Computed properties of MgLi2SiS4 (Ama2)

MgLi2SiS4 was built from MgCu2SnS4 (I-42m; itself a constructed crystal) by replacing Cu by Li, then replacing Sn by Si, then rearranging the Li and Si atoms into a pattern of space group Ama2.

Structure relaxed by PBEsol in the program VASP. Also run on that structure: the hybrid HSE06 (VASP). Relaxed separately: the machine-learned potential PET-OMat-S.

Computing times, on virtual CPUs of a shared Intel Xeon server
Method | k-points | One run
PBEsol (VASP) | 4×4×4 | not given
r2SCAN (GPAW) | 4×4×4 | 12 min on 6 CPUs
HSE03 (VASP) | 2×2×2 | not given
HSE06 (VASP) | 2×2×2 | not given
PET-OMat-S | n/a | under 1 s on 1 CPU
One run is the wall time to compute the 16-atom cell from scratch, at fixed geometry with those k-points, plus any analysis of its bands, orbitals and charges, which differs between methods.

The formation energy's elemental references include the S8 molecule.

The crystal is orthorhombic (Ama2). Its primitive cell in POSCAR format:
MgLi2SiS4
1.0
-2.7442 2.7442 -5.6659
2.7442 -2.7442 -5.6659
-5.1572 -5.1572 0
Mg S Li Si
2 8 4 2
Direct
0.0767 0.9424 0
0.4424 0.5767 0.5
0.4318 0.8333 0
0.8738 0.4084 0.5
0.8805 0.8385 0.7544
0.3385 0.3805 0.2544
0.9084 0.3738 0
0.3333 0.9318 0.5
0.3385 0.3805 0.7456
0.8805 0.8385 0.2456
0.4916 0.9916 0.75
0.4916 0.9916 0.25
0.4902 0.4951 0
0.9951 0.9902 0.5
0.0134 0.5134 0.25
0.0134 0.5134 0.75

At 0 K, PET-OMat-S finds no imaginary vibration in a supercell of 64 atoms. In PBEsol another ordering, of space group C2, lies 194 meV/atom lower.

Property | Method and value
Band gap (eV) | PBEsol gives 0.00, HSE06 gives 0.88
Formation energy (eV/atom) | PBEsol gives −0.986, PET-OMat-S gives −0.988
Volume per atom (Å³) | PBEsol gives 20.05, PET-OMat-S gives 21.07
Bulk modulus (GPa) | PET-OMat-S gives 28

It has no band gap in PBEsol.